Relaxed surfaces of CaZn3Fe8O16 (I-42d)

Miller indices refer to the conventional cell with roughly a = 8.5 Å, c = 17.1 Å. A slab's termination, or an adsorbate's site, needn't be the most stable one. Unless it was free, the lattice is the bulk crystal's, which may come from another functional.

A (001) slab (4 Ca, 32 Fe, 64 O and 12 Zn atoms), relaxed in r2SCAN+U:
112
Lattice="8.5529 0 0 0 8.5529 0 0 0 32.0542" pbc="T T F"
O 7.082 2.798 8.247
O 1.373 5.661 8.27
Zn 2.987 1.442 8.357
O 5.036 1.192 8.545
O 3.127 7.475 8.601
O 1.187 0.95 8.651
Fe 7.018 0.986 8.692
Fe 5.303 3.24 8.742
O 3.28 3.344 8.694
O 5.17 5.183 8.721
Fe 3.218 5.533 8.72
Fe 1.122 7.507 8.684
O 7.667 7.752 8.676
Ca 8.537 4.219 9.187
Zn 4.278 8.398 9.83
O 7.506 1.029 10.615
Fe 1.026 1.097 10.67
Fe 3.149 3.262 10.735
O 5.247 3.319 10.724
O 3.284 5.298 10.71
Fe 5.411 5.385 10.676
Fe 7.516 7.48 10.676
O 0.982 7.586 10.672
O 3.096 1.159 10.782
O 1.151 3.079 10.783
O 7.418 5.487 10.759
O 5.504 7.409 10.838
Zn 6.413 2.138 11.829
Zn 2.113 6.453 11.826
O 1.128 1.139 12.722
O 3.006 3.011 12.681
O 5.558 5.561 12.672
O 7.436 7.434 12.739
Fe 3.166 1.038 12.822
Fe 1.017 3.184 12.807
Fe 7.532 5.383 12.786
O 5.241 1.004 12.941
O 7.562 3.316 12.921
O 0.991 5.252 12.922
Fe 5.411 7.525 12.869
O 3.317 7.57 12.932
Zn 0.003 0.016 13.888
Ca 4.282 4.295 13.871
O 3.298 0.998 14.892
O 0.997 3.307 14.862
O 7.553 5.265 14.86
O 5.253 7.577 14.907
Fe 5.381 1.072 14.972
O 7.443 1.163 15.039
Fe 7.529 3.209 14.979
Fe 1.018 5.37 14.977
O 1.111 7.415 15.037
Fe 3.163 7.513 14.964
O 5.556 3.062 15.11
O 2.995 5.518 15.106
Zn 2.11 2.145 16.023
Zn 6.442 6.422 16.032
O 5.558 1.242 16.948
O 2.997 7.339 16.944
O 7.442 3.139 17.017
O 1.11 5.439 17.015
Fe 7.535 1.094 17.077
Fe 5.39 3.236 17.091
O 3.3 3.301 17.147
Fe 3.172 5.349 17.083
Fe 1.023 7.485 17.075
O 1 0.989 17.194
O 5.255 5.274 17.163
O 7.555 7.584 17.192
Ca 4.271 0.019 18.183
Zn 8.55 4.292 18.167
O 7.562 0.975 19.132
O 5.236 3.293 19.123
O 3.312 5.28 19.114
O 0.991 7.592 19.134
Fe 3.142 3.249 19.186
Fe 5.387 5.314 19.233
Fe 7.536 7.46 19.247
Fe 1.021 1.106 19.268
O 1.117 3.158 19.315
O 7.425 5.415 19.332
O 2.995 1.284 19.383
O 5.547 7.288 19.373
Zn 6.44 2.177 20.228
Zn 2.14 6.415 20.226
O 3.049 3.132 21.216
O 5.269 1.022 21.344
O 1.134 1.21 21.296
O 5.457 5.436 21.272
O 7.402 7.356 21.272
Fe 5.404 7.539 21.319
O 3.306 7.595 21.33
Fe 3.142 1.108 21.378
Fe 1.037 3.204 21.378
O 7.571 3.309 21.383
O 1.047 5.306 21.439
Fe 7.527 5.374 21.385
Zn 4.275 4.122 22.224
Ca 0.016 8.496 22.867
O 3.383 0.906 23.333
Fe 5.335 1.256 23.334
Fe 3.25 7.516 23.312
Fe 7.431 3.231 23.37
O 0.886 3.476 23.378
O 7.366 5.226 23.403
Fe 1.535 5.262 23.363
O 5.273 7.621 23.361
O 5.426 3.198 23.453
O 3.517 5.469 23.509
Zn 5.566 5.718 23.697
O 7.18 1.384 23.784
O 1.471 7.075 23.807

A (001) slab (4 Ca, 32 Fe, 64 O and 12 Zn atoms, net moment 2 μB), relaxed in r2SCAN+U with the first 56 atoms held:
112
Lattice="8.5529 0 0 0 8.5529 0 0 0 31.1374" pbc="T T F"
Zn 6.415 2.125 11.769
Zn 2.138 6.428 11.769
O 3.046 2.984 12.685
O 5.507 5.569 12.685
Fe 3.185 1.019 12.83
O 1.153 1.101 12.751
Fe 1.053 3.16 12.831
Fe 7.5 5.393 12.831
Fe 5.368 7.533 12.83
O 7.4 7.452 12.751
O 5.254 1.006 12.932
O 7.57 3.309 12.894
O 0.983 5.244 12.894
O 3.299 7.547 12.932
Zn 0 0 13.898
Ca 4.276 4.276 13.898
O 3.309 0.983 14.901
O 1.006 3.299 14.863
O 7.547 5.254 14.863
O 5.244 7.57 14.901
Fe 5.393 1.053 14.965
O 7.452 1.153 15.045
Fe 7.533 3.185 14.966
Fe 1.019 5.368 14.966
O 1.101 7.4 15.045
Fe 3.16 7.5 14.965
O 5.569 3.046 15.11
O 2.984 5.507 15.11
Zn 2.125 2.138 16.027
Zn 6.428 6.415 16.027
O 5.569 1.231 16.944
O 2.984 7.322 16.944
O 7.452 3.124 17.009
O 1.101 5.429 17.009
Fe 7.533 1.091 17.088
Fe 5.393 3.223 17.09
Fe 3.16 5.33 17.09
Fe 1.019 7.462 17.088
O 1.006 0.978 17.191
O 3.309 3.294 17.153
O 5.244 5.259 17.153
O 7.547 7.575 17.191
Ca 4.276 0 18.156
Zn 0 4.276 18.156
O 5.254 3.271 19.122
O 3.299 5.282 19.122
O 7.57 0.967 19.16
Fe 1.053 1.117 19.223
Fe 3.185 3.257 19.224
Fe 5.368 5.296 19.224
Fe 7.5 7.436 19.223
O 0.983 7.586 19.16
O 1.153 3.175 19.304
O 7.4 5.378 19.304
O 3.046 1.293 19.369
O 5.507 7.26 19.369
O 7.226 2.953 8.202
O 1.327 5.6 8.202
Zn 2.346 1.926 8.425
Zn 6.207 6.627 8.425
O 0.908 0.873 8.47
O 5.4 1.126 8.49
O 3.396 3.368 8.507
O 5.157 5.185 8.507
O 3.153 7.427 8.49
O 7.645 7.68 8.47
Fe 7.354 1.107 8.622
Fe 5.383 3.067 8.639
Fe 3.17 5.486 8.639
Fe 1.199 7.446 8.622
Ca 0 4.276 9.408
Zn 4.276 0 9.654
O 7.551 1.023 10.568
O 5.312 3.263 10.581
O 3.241 5.29 10.581
O 1.002 7.529 10.568
O 3.083 1.139 10.685
O 5.47 7.414 10.685
Fe 1.023 1.011 10.789
O 1.194 3.019 10.771
Fe 3.25 3.26 10.77
Fe 5.303 5.293 10.77
O 7.359 5.533 10.771
Fe 7.53 7.542 10.789
Zn 6.421 2.147 20.259
Zn 2.132 6.406 20.259
O 1.174 1.206 21.239
O 7.379 7.347 21.239
O 5.248 0.976 21.32
O 3.109 3.15 21.256
O 5.444 5.403 21.256
O 3.305 7.577 21.32
Fe 3.17 1.105 21.353
Fe 1.074 3.196 21.381
O 7.554 3.279 21.375
O 0.999 5.274 21.375
Fe 7.479 5.357 21.381
Fe 5.383 7.448 21.353
Zn 4.276 4.276 22.404
Ca 0 0 22.768
O 3.382 0.814 23.335
Fe 5.288 1.163 23.327
O 0.873 3.333 23.343
Fe 7.393 3.262 23.335
O 7.68 5.22 23.343
Fe 1.16 5.291 23.335
Fe 3.265 7.389 23.327
O 5.17 7.739 23.335
O 5.356 3.016 23.399
O 3.197 5.537 23.399
O 7.064 1.331 23.724
O 1.489 7.221 23.724

A (101) slab (4 Ca, 32 Fe, 64 O and 12 Zn atoms), relaxed in r2SCAN+U with the first 48 atoms held:
112
Lattice="8.5529 0 0 -4.2765 9.5305 0 0 0 29.9477" pbc="T T F"
Fe 3.16 3.313 11.824
O 1.101 3.43 11.772
Fe -3.185 8.109 11.767
O 5.244 3.225 11.86
O -1.153 8.143 11.875
Zn 0 1.887 12.287
O 2.984 5.161 12.554
Fe 3.185 0.475 12.719
Fe 1.019 5.228 12.744
O 1.153 0.367 12.757
O 5.254 0.573 12.753
O -1.006 5.268 12.891
Zn 2.138 8.561 13.231
O 3.309 2.343 13.616
O -3.046 7.356 13.587
Fe 5.393 2.367 13.707
Fe -1.053 7.147 13.679
O 7.452 2.395 13.832
O 0.983 7.024 13.784
Ca 4.276 5.693 14.198
O -1.231 8.995 14.41
O 1.006 4.391 14.639
Fe -3.223 9.046 14.632
Fe -1.019 4.249 14.694
O 5.569 4.057 14.754
O 3.294 9.035 14.794
Zn 2.125 2.83 15.154
O -0.983 6.156 15.513
Fe 7.533 1.412 15.613
O 5.569 1.604 15.553
O 1.006 1.27 15.668
Fe 1.053 6.145 15.675
O 3.046 6.196 15.897
Ca 0 9.498 16.109
O -1.101 3.266 16.475
O -3.294 8.167 16.523
Fe 5.393 3.293 16.6
Fe 3.223 8.044 16.628
O 3.309 3.318 16.691
O 1.231 7.835 16.72
Zn -2.138 6.63 17.076
O 7.547 0.392 17.416
Fe 1.019 0.433 17.563
O 5.254 5.088 17.554
Fe 3.185 5.186 17.588
O 1.153 5.293 17.55
O 2.984 0.499 17.753
Zn 0 3.774 18.02
O 3.545 1.243 7.912
O 5.696 5.423 7.89
O 0.828 4.945 7.981
O 7.158 0.552 8.172
Ca 4.08 3.656 8.192
Fe 5.223 0.677 8.295
Fe -1.037 5.409 8.292
Zn 1.411 6.696 8.449
O -0.532 7.204 8.662
Fe 5.294 7.03 8.877
O 3.128 7.176 9.04
O 0.91 2.35 9.085
Fe -0.961 2.219 9.153
O 5.607 2.391 9.163
Zn 2.19 0.9 9.309
Fe 1.065 4.127 9.848
O -0.983 4.204 9.834
O -3.279 8.854 9.789
Fe 3.231 9.012 9.835
O 1.123 9.205 9.946
O 3.044 4.309 10.024
Zn 0.011 7.654 10.49
O 7.393 1.274 10.839
Fe 5.361 1.444 10.948
O 1.138 6.058 10.858
Fe 3.223 6.162 10.85
O 5.235 6.269 10.879
O 3.312 1.466 10.972
Zn 6.401 4.748 11.341
O 3.307 8.038 11.676
O 5.234 2.441 18.407
O 3.11 7.045 18.425
O 1.103 2.225 18.531
Fe 3.136 2.351 18.506
Fe 1.057 7.045 18.538
O -0.994 7.159 18.628
Zn 6.382 0.937 18.905
O 3.319 4.187 19.343
Fe 5.37 4.236 19.36
O 0.967 8.932 19.42
O -3.187 9.132 19.423
O -1.159 4.405 19.47
Fe -1.16 9.01 19.49
Zn 4.271 7.58 19.904
O 3.006 1.349 20.29
O 7.507 1.499 20.449
O 5.377 6.033 20.395
Fe 1.034 1.44 20.455
Fe -1.074 6.242 20.518
O 1.007 6.273 20.468
Zn 2.18 4.713 20.987
O 5.61 3.306 21.142
Fe -0.941 3.48 21.156
O -0.874 8.05 21.215
Fe 1.058 8.18 21.224
O 0.926 3.222 21.268
O 3.047 8.036 21.396
Fe 7.425 0.252 21.875
Fe 5.232 5.013 22.029
Ca 4.044 2.068 22.085
O -1.377 5.119 22.139
O 0.544 0.497 22.19
O 5.661 0.306 22.278
O 3.547 4.438 22.393

A (110) slab (4 Ca, 32 Fe, 64 O and 12 Zn atoms), relaxed in r2SCAN+U:
112
Lattice="10.4459 0 0 -3.443 9.8622 0 0 0 27.3821" pbc="T T F"
O 4.141 0.824 7.834
O 1.527 3.48 7.788
O 4.229 7.249 7.809
O 7.603 5.689 7.924
Fe 2.593 2.032 7.97
Fe 5.943 6.71 8.019
Ca 3.152 5.163 8.723
O 1.868 0.672 9.133
Zn 0.057 3.734 9.064
Zn 3.494 8.567 9.06
O 6.863 0.655 9.242
O 8.645 3.149 9.213
O -0.088 5.698 9.243
O 6.959 7.848 9.232
Fe 0.166 9.326 9.183
Fe 5.246 1.682 9.25
O 3.664 2.949 9.308
Fe 7.168 4.35 9.344
Fe -1.745 6.594 9.287
O 1.586 8.074 9.267
O 5.438 5.435 9.381
Zn -3.155 9.659 9.617
Fe 7.937 1.803 10.449
O -0.88 8.043 10.387
O 4.178 0.692 10.546
O 6.227 2.985 10.461
Fe 0.857 6.778 10.57
O 7.785 5.619 10.706
O 9.564 0.672 10.77
Fe 2.655 1.947 10.781
O 0.997 3.045 10.804
O 2.486 5.602 10.806
Fe 6.052 6.742 10.792
O 4.434 7.946 10.834
O 7.295 0.78 12.096
O 8.762 2.961 12.135
Zn 5.269 3.693 12.11
O 1.77 0.78 12.21
Fe 0.014 1.917 12.174
O 3.383 3.06 12.245
Fe 1.726 4.35 12.185
O 0.129 5.592 12.188
O 5.205 5.674 12.235
Fe 3.45 6.745 12.167
O 1.698 7.682 12.182
O 6.846 7.973 12.217
Zn -1.704 8.633 12.159
Fe 5.26 9.266 12.184
Ca 1.885 9.818 12.231
Zn -1.68 4.891 12.284
O 9.496 0.734 13.437
Fe 7.868 1.924 13.596
O 0.956 3.042 13.609
O 2.536 5.577 13.562
O 4.404 7.993 13.572
Fe 0.837 6.749 13.661
Fe 6.06 6.749 13.722
Fe 2.645 1.923 13.786
O 6.179 3.041 13.774
O 7.759 5.577 13.821
O -0.819 7.993 13.812
O 4.273 0.733 13.945
O 8.606 3.059 15.138
Zn 3.543 4.89 15.097
O -0.018 5.673 15.148
Ca -3.338 9.817 15.149
O 6.994 0.778 15.174
Fe 5.238 1.915 15.208
O 3.54 2.959 15.247
Fe 6.95 4.349 15.198
O 5.353 5.59 15.194
Fe -1.772 6.744 15.216
O 6.921 7.681 15.202
O 1.623 7.972 15.167
Zn 3.519 8.632 15.224
Fe 0.037 9.265 15.198
O 2.073 0.778 15.287
Zn 0.046 3.692 15.274
O -0.787 7.944 16.55
O 4.342 0.67 16.612
Fe 7.879 1.944 16.601
O 6.221 3.043 16.579
O 7.71 5.6 16.577
Fe 0.83 6.74 16.591
O 2.563 5.617 16.676
O 9.403 0.69 16.837
Fe 6.081 6.776 16.813
Fe 2.715 1.8 16.934
O 1.005 2.983 16.922
O 4.344 8.041 16.996
Zn 2.069 9.657 17.765
Fe 1.946 4.347 18.038
O 0.216 5.433 18.002
O 1.642 0.653 18.143
Fe 0.025 1.679 18.132
O 8.888 2.946 18.074
O 5.136 5.695 18.139
Fe 3.479 6.592 18.095
O 6.81 8.071 18.117
O 7.093 0.669 18.249
O 3.423 3.146 18.17
O 1.738 7.846 18.151
Fe 5.391 9.323 18.2
Zn 5.282 3.731 18.318
Zn -1.728 8.564 18.323
Ca 8.376 5.161 18.66
Fe 7.817 2.029 19.412
Fe 0.722 6.707 19.363
O 9.365 0.821 19.549
O 2.381 5.686 19.458
O 6.752 3.477 19.595
O -0.992 7.246 19.574
